Relaxed crystal structures

MgGa2O2 (I41/amd), relaxed in r2SCAN:
{"group": "I4_1/amd", "origin": 2, "cell": {"a": 3.101, "c": 29.326}, "sites": [["Mg", "4a", 0, 0.75, 0.125], ["Ga", "8e", 0, 0.25, 0.2891], ["O", "8e", 0, 0.25, 0.1654]]}

MgGa2O2 (P-3m1), relaxed in r2SCAN:
{"group": "P-3m1", "cell": {"a": 3.312, "c": 7.134}, "sites": [["Mg", "1a", 0, 0, 0], ["O", "2d", "1/3", "2/3", 0.1435], ["Ga", "2d", "1/3", "2/3", 0.3931]]}

MgGa2O2 (C2/m), relaxed in r2SCAN:
{"group": "C2/m", "cell": {"a": 19.678, "b": 2.991, "c": 5.423, "beta": 91.87}, "sites": [["Mg", "4i", 0.1981, 0.5, 0.3418], ["Ga", "4i", 0.1339, 0, 0.8289], ["Ga", "4i", 0.0204, 0.5, 0.745], ["O", "4i", 0.1632, 0, 0.1385], ["O", "4i", 0.1995, 0, 0.6084]]}

MgGa4O2 (C2/m), no spin, relaxed in r2SCAN:
{"group": "C2/m", "cell": {"a": 26.355, "b": 3.025, "c": 5.509, "beta": 96.77}, "sites": [["Mg", "4i", 0.2107, 0.5, 0.332], ["Ga", "4i", 0.1636, 0, 0.7971], ["Ga", "4i", 0.0857, 0.5, 0.6398], ["Ga", "4i", 0.0819, 0.5, 0.1653], ["Ga", "2a", 0, 0, 0], ["Ga", "2c", 0, 0, 0.5], ["O", "4i", 0.1841, 0, 0.1166], ["O", "4i", 0.2124, 0, 0.5951]]}

MgGa2O2 (P-3m1), relaxed in r2SCAN:
{"group": "P-3m1", "cell": {"a": 5.897, "c": 24.29}, "sites": [["Mg", "1a", 0, 0, 0], ["Mg", "3e", 0.5, 0, 0], ["O", "2d", "1/3", "2/3", 0.051], ["O", "6i", 0.8339, 0.1661, 0.0498], ["Mg", "2d", "2/3", "1/3", 0.0974], ["Mg", "6i", 0.1705, 0.8295, 0.1013], ["O", "2c", 0, 0, 0.1497], ["O", "6i", 0.5106, 0.4894, 0.1491], ["Ga", "6i", 0.83, 0.17, 0.2005], ["O", "2d", "2/3", "1/3", 0.2408], ["O", "6i", 0.1551, 0.8449, 0.2423], ["Ga", "2d", "1/3", "2/3", 0.2792], ["Ga", "2c", 0, 0, 0.3064], ["Ga", "2d", "2/3", "1/3", 0.3278], ["Ga", "2d", "1/3", "2/3", 0.3862], ["Ga", "6i", 0.8428, 0.1572, 0.4034], ["Ga", "1b", 0, 0, 0.5], ["Ga", "3f", 0.5, 0, 0.5]]}

MgGa2O2 (Cm), relaxed in r2SCAN:
{"group": "Cm", "cell": {"a": 113.311, "b": 2.995, "c": 5.866, "beta": 90.36}, "sites": [["Mg", "2a", 0.003, 0.5, 0.76], ["O", "2a", -0.0002, 0, 0.9967], ["O", "2a", -0.0002, 0, 0.5232], ["Ga", "2a", 0.0093, 0, 0.261], ["O", "2a", 0.0186, 0.5, 0.2619], ["O", "2a", 0.0201, 0.5, 0.7624], ["Ga", "2a", 0.0291, 0, 0.7635], ["Ga", "2a", 0.0363, 0.5, 0.2643], ["O", "2a", 0.0371, 0, 0.0415], ["O", "2a", 0.0371, 0, 0.4874], ["Mg", "2a", 0.0554, 0, 0.0064], ["Mg", "2a", 0.0554, 0, 0.5271], ["O", "2a", 0.0545, 0.5, 0.2666], ["O", "2a", 0.0561, 0.5, 0.7668], ["O", "2a", 0.074, 0, 0.0225], ["O", "2a", 0.074, 0, 0.5156], ["Mg", "2a", 0.074, 0.5, 0.269], ["Mg", "2a", 0.0741, 0.5, 0.769], ["Mg", "2a", 0.0926, 0, 0.022], ["Mg", "2a", 0.0926, 0, 0.5207], ["O", "2a", 0.0927, 0.5, 0.2713], ["O", "2a", 0.0926, 0.5, 0.7713], ["O", "2a", 0.1112, 0, 0.0236], ["O", "2a", 0.1112, 0, 0.5236], ["Mg", "2a", 0.1112, 0.5, 0.2736], ["Mg", "2a", 0.1112, 0.5, 0.7736], ["Mg", "2a", 0.1298, 0, 0.0251], ["Mg", "2a", 0.1298, 0, 0.5266], ["O", "2a", 0.1298, 0.5, 0.2759], ["O", "2a", 0.1297, 0.5, 0.7759], ["O", "2a", 0.1484, 0, 0.0244], ["O", "2a", 0.1484, 0, 0.5319], ["Mg", "2a", 0.1483, 0.5, 0.2781], ["Mg", "2a", 0.1484, 0.5, 0.7782], ["Mg", "2a", 0.1671, 0, 0.0416], ["Mg", "2a", 0.167, 0, 0.5192], ["O", "2a", 0.1663, 0.5, 0.2803], ["O", "2a", 0.168, 0.5, 0.7807], ["Ga", "2a", 0.1861, 0.5, 0.7822], ["O", "2a", 0.1853, 0, 1.0085], ["O", "2a", 0.1852, 0, 0.5564], ["Ga", "2a", 0.1935, 0, 0.284], ["O", "2a", 0.2027, 0.5, 0.2878], ["O", "2a", 0.2033, 0.5, 0.7813], ["Ga", "2a", 0.2127, 0, 0.7859], ["Ga", "2a", 0.2198, 0.5, 0.273], ["O", "2a", 0.2206, 0, 0.0619], ["O", "2a", 0.2212, 0, 0.5122], ["Ga", "2a", 0.2391, 0, 0.5494], ["O", "2a", 0.2382, 0.5, 0.7554], ["O", "2a", 0.2375, 0.5, 0.3129], ["Ga", "2a", 0.2456, 0.5, 0.0356], ["O", "2a", 0.2547, 0, 0.0423], ["O", "2a", 0.2566, 0, 0.5353], ["Ga", "2a", 0.2659, 0.5, 0.5379], ["Mg", "2a", 0.2718, 0, 1.0384], ["O", "2a", 0.2752, 0.5, 0.8032], ["O", "2a", 0.2752, 0.5, 0.2749], ["Ga", "2a", 0.2926, 0.5, 0.3299], ["Ga", "2a", 0.2928, 0.5, 0.7496], ["Ga", "2a", 0.3224, 0, 0.3299], ["Ga", "2a", 0.3047, 0, 1.0401], ["Ga", "2a", 0.3202, 0.5, 0.7138], ["Ga", "2a", 0.3356, 0.5, 1.0334], ["Ga", "2a", 0.3466, 0, 0.514], ["Ga", "2a", 0.355, 0, 0.0214], ["Ga", "2a", 0.3674, 0.5, 0.7244], ["Ga", "2a", 0.3691, 0.5, 0.2914], ["Ga", "2a", 0.3872, 0, 0.7874], ["Ga", "2a", 0.3894, 0, 0.249], ["Ga", "2a", 0.4064, 0.5, -0.009], ["Ga", "2a", 0.4037, 0.5, 0.5288], ["Ga", "2a", 0.4264, 0, 0.0645], ["Ga", "2a", 0.4235, 0, 0.4943], ["Ga", "2a", 0.4547, 0.5, 0.4565], ["Ga", "2a", 0.4381, 0.5, 0.7589], ["Ga", "2a", 0.453, 0, 0.0528], ["Ga", "2a", 0.4705, 0, 0.7545], ["Ga", "2a", 0.4824, 0.5, 0.4676], ["Ga", "2a", 0.4824, 0.5, 0.0484]]}

Mg3Ga2O6 (Pmma), no spin, relaxed in r2SCAN:
{"group": "Pmma", "cell": {"a": 5.863, "b": 2.995, "c": 12.39}, "sites": [["Mg", "2e", 0.25, 0, 0.0007], ["Mg", "4j", 0.0125, 0.5, 0.8291], ["Ga", "2e", 0.25, 0, 0.3436], ["Ga", "2f", 0.25, 0.5, 0.5857], ["O", "2b", 0, 0.5, 0], ["O", "2e", 0.25, 0, 0.179], ["O", "2e", 0.25, 0, 0.5012], ["O", "2e", 0.25, 0, 0.8361], ["O", "4j", 0.0234, 0.5, 0.3376]]}

MgGa2O2 (Cm), relaxed in r2SCAN:
{"group": "Cm", "cell": {"a": 114.608, "b": 3.009, "c": 5.898, "beta": 91.54}, "sites": [["Mg", "2a", 0.003, 0.5, 0.76], ["O", "2a", 0, 0, 0.9954], ["O", "2a", 0, 0, 0.5214], ["Ga", "2a", 0.0092, 0, 0.2632], ["O", "2a", 0.0184, 0.5, 0.268], ["O", "2a", 0.0199, 0.5, 0.7688], ["Ga", "2a", 0.0288, 0, 0.7735], ["Ga", "2a", 0.0358, 0.5, 0.2771], ["O", "2a", 0.0366, 0, 0.0552], ["O", "2a", 0.0366, 0, 0.4999], ["Mg", "2a", 0.0546, 0, 0.0263], ["Mg", "2a", 0.0546, 0, 0.5476], ["O", "2a", 0.0538, 0.5, 0.2865], ["O", "2a", 0.0553, 0.5, 0.7873], ["O", "2a", 0.073, 0, 0.0499], ["O", "2a", 0.073, 0, 0.5431], ["Mg", "2a", 0.073, 0.5, 0.2965], ["Mg", "2a", 0.073, 0.5, 0.7965], ["Mg", "2a", 0.0913, 0, 0.0569], ["Mg", "2a", 0.0913, 0, 0.5553], ["O", "2a", 0.0914, 0.5, 0.3061], ["O", "2a", 0.0913, 0.5, 0.8061], ["O", "2a", 0.1097, 0, 0.0657], ["O", "2a", 0.1097, 0, 0.5657], ["Mg", "2a", 0.1097, 0.5, 0.3157], ["Mg", "2a", 0.1096, 0.5, 0.8157], ["Mg", "2a", 0.128, 0, 0.0744], ["Mg", "2a", 0.128, 0, 0.5761], ["O", "2a", 0.128, 0.5, 0.3253], ["O", "2a", 0.1279, 0.5, 0.8252], ["O", "2a", 0.1463, 0, 0.0811], ["O", "2a", 0.1463, 0, 0.5886], ["Mg", "2a", 0.1462, 0.5, 0.3347], ["Mg", "2a", 0.1463, 0.5, 0.8349], ["Mg", "2a", 0.1647, 0, 0.1059], ["Mg", "2a", 0.1647, 0, 0.583], ["O", "2a", 0.164, 0.5, 0.344], ["O", "2a", 0.1656, 0.5, 0.8451], ["Ga", "2a", 0.1834, 0.5, 0.8537], ["O", "2a", 0.1827, 0, 0.0791], ["O", "2a", 0.1826, 0, 0.6283], ["Ga", "2a", 0.1907, 0, 0.3584], ["O", "2a", 0.1997, 0.5, 0.3658], ["O", "2a", 0.2005, 0.5, 0.8598], ["Ga", "2a", 0.2097, 0, 0.8682], ["Ga", "2a", 0.2166, 0.5, 0.3573], ["O", "2a", 0.2174, 0, 0.1475], ["O", "2a", 0.2179, 0, 0.5971], ["Ga", "2a", 0.2356, 0, 0.6412], ["O", "2a", 0.2348, 0.5, 0.8461], ["O", "2a", 0.234, 0.5, 0.4042], ["Ga", "2a", 0.2419, 0.5, 0.1294], ["O", "2a", 0.2509, 0, 0.1399], ["O", "2a", 0.2528, 0, 0.6331], ["Ga", "2a", 0.262, 0.5, 0.6397], ["Mg", "2a", 0.2678, 0, 0.144], ["O", "2a", 0.271, 0.5, 0.909], ["O", "2a", 0.2712, 0.5, 0.3814], ["Ga", "2a", 0.2882, 0.5, 0.45], ["Ga", "2a", 0.2882, 0.5, 0.8594], ["Ga", "2a", 0.298, 0, 0.1596], ["Ga", "2a", 0.3192, 0, 0.1672], ["Ga", "2a", 0.3306, 0.5, 0.4636], ["Ga", "2a", 0.3306, 0.5, 0.8822], ["Ga", "2a", 0.3503, 0, 0.4241], ["Ga", "2a", 0.3503, 0, -0.06], ["Ga", "2a", 0.3661, 0.5, 0.6905], ["Ga", "2a", 0.3668, 0.5, 0.1908], ["Ga", "2a", 0.3856, 0, 0.7007], ["Ga", "2a", 0.3861, 0, 0.2007], ["Ga", "2a", 0.4018, 0.5, -0.0425], ["Ga", "2a", 0.4018, 0.5, 0.4608], ["Ga", "2a", 0.4211, 0, -0.0482], ["Ga", "2a", 0.4211, 0, 0.4835], ["Ga", "2a", 0.4405, 0.5, 0.4377], ["Ga", "2a", 0.4405, 0.5, 0.0182], ["Ga", "2a", 0.4519, 0, 0.7338], ["Ga", "2a", 0.4731, 0, 0.7444], ["Ga", "2a", 0.4829, 0.5, 0.4541], ["Ga", "2a", 0.4829, 0.5, 0.0448]]}

MgGa2O2 (P3m1), relaxed in r2SCAN:
{"group": "P3m1", "cell": {"a": 5.99, "c": 31.889}, "sites": [["O", "1c", "2/3", "1/3", 0], ["O", "3d", 0.1734, 0.8266, 0.0022], ["Ga", "3d", 0.4925, 0.5075, 0.0319], ["O", "1b", "1/3", "2/3", 0.0681], ["O", "3d", 0.815, 0.185, 0.0696], ["Mg", "1a", 0, 0, 0.0824], ["Ga", "1c", "2/3", "1/3", 0.105], ["Mg", "1b", "1/3", "2/3", 0.1285], ["O", "1a", 0, 0, 0.1485], ["O", "3d", 0.5169, 0.4831, 0.1487], ["Ga", "3d", 0.8375, 0.1625, 0.1794], ["O", "1c", "2/3", "1/3", 0.2196], ["O", "3d", 0.1552, 0.8448, 0.2186], ["Mg", "1a", 0, 0, 0.2578], ["Mg", "3d", 0.4965, 0.5035, 0.2545], ["O", "1b", "1/3", "2/3", 0.2927], ["O", "3d", 0.8331, 0.1669, 0.2942], ["Mg", "1c", "2/3", "1/3", 0.3308], ["Mg", "3d", 0.167, 0.833, 0.3315], ["O", "1a", 0, 0, 0.3705], ["O", "3d", 0.4998, 0.5002, 0.3696], ["Mg", "1b", "1/3", "2/3", 0.4076], ["Mg", "3d", 0.8332, 0.1668, 0.4072], ["O", "1c", "2/3", "1/3", 0.4441], ["O", "3d", 0.1716, 0.8284, 0.4455], ["Ga", "3d", 0.5042, 0.4958, 0.4881], ["O", "1b", "1/3", "2/3", 0.5151], ["O", "3d", 0.8301, 0.1699, 0.5128], ["Mg", "1a", 0, 0, 0.485], ["Ga", "1b", "1/3", "2/3", 0.5763], ["Ga", "1a", 0, 0, 0.5845], ["Ga", "3d", 0.5241, 0.4759, 0.6207], ["Ga", "1b", "1/3", "2/3", 0.6831], ["Ga", "3d", 0.8481, 0.1519, 0.6858], ["Ga", "1c", "2/3", "1/3", 0.7516], ["Ga", "3d", 0.1641, 0.8359, 0.7557], ["Ga", "1b", "1/3", "2/3", 0.8203], ["Ga", "3d", 0.8258, 0.1742, 0.8262], ["Ga", "3d", 0.4792, 0.5208, 0.8951], ["Ga", "1a", 0, 0, 0.8912], ["Ga", "1c", "2/3", "1/3", 0.9434], ["Mg", "1a", 0, 0, 0.9839]]}

Mg5Ga2O8 (P-3m1), no spin, relaxed in r2SCAN:
{"group": "P-3m1", "cell": {"a": 5.938, "c": 14.36}, "sites": [["Mg", "1a", 0, 0, 0], ["Mg", "3e", 0.5, 0, 0], ["O", "2d", "1/3", "2/3", 0.0868], ["O", "6i", 0.8336, 0.1664, 0.0838], ["Mg", "2d", "2/3", "1/3", 0.1643], ["Mg", "6i", 0.17, 0.83, 0.171], ["O", "2c", 0, 0, 0.2504], ["O", "6i", 0.5114, 0.4886, 0.252], ["Ga", "6i", 0.8299, 0.1701, 0.3384], ["O", "2d", "2/3", "1/3", 0.4099], ["O", "6i", 0.1524, 0.8476, 0.4071], ["Mg", "2d", "1/3", "2/3", 0.4471], ["Mg", "1b", 0, 0, 0.5]]}

MgGa2O2 (P21/m), relaxed in r2SCAN:
{"group": "P2_1/m", "cell": {"a": 7.356, "b": 2.976, "c": 24.489, "beta": 96.26}, "sites": [["Mg", "2e", 0.019, 0.25, 0.0506], ["Mg", "2e", 0.3081, 0.25, 0.9104], ["Mg", "2e", 0.3804, 0.25, 0.1306], ["Mg", "2e", 0.6576, 0.25, 0.9815], ["Ga", "2e", 0.0883, 0.25, 0.2579], ["Ga", "2e", 0.2158, 0.25, 0.5849], ["Ga", "2e", 0.2467, 0.25, 0.3501], ["Ga", "2e", 0.3307, 0.25, 0.7738], ["Ga", "2e", 0.5762, 0.25, 0.3456], ["Ga", "2e", 0.6538, 0.25, 0.4941], ["Ga", "2e", 0.8802, 0.25, 0.577], ["Ga", "2e", 0.9563, 0.25, 0.8464], ["O", "2e", 0.0721, 0.25, 0.7759], ["O", "2e", 0.1619, 0.25, 0.9835], ["O", "2e", 0.1912, 0.25, 0.1872], ["O", "2e", 0.4486, 0.25, 0.8431], ["O", "2e", 0.5173, 0.25, 0.0535], ["O", "2e", 0.6301, 0.25, 0.2666], ["O", "2e", 0.806, 0.25, 0.9103], ["O", "2e", 0.885, 0.25, 0.1185]]}
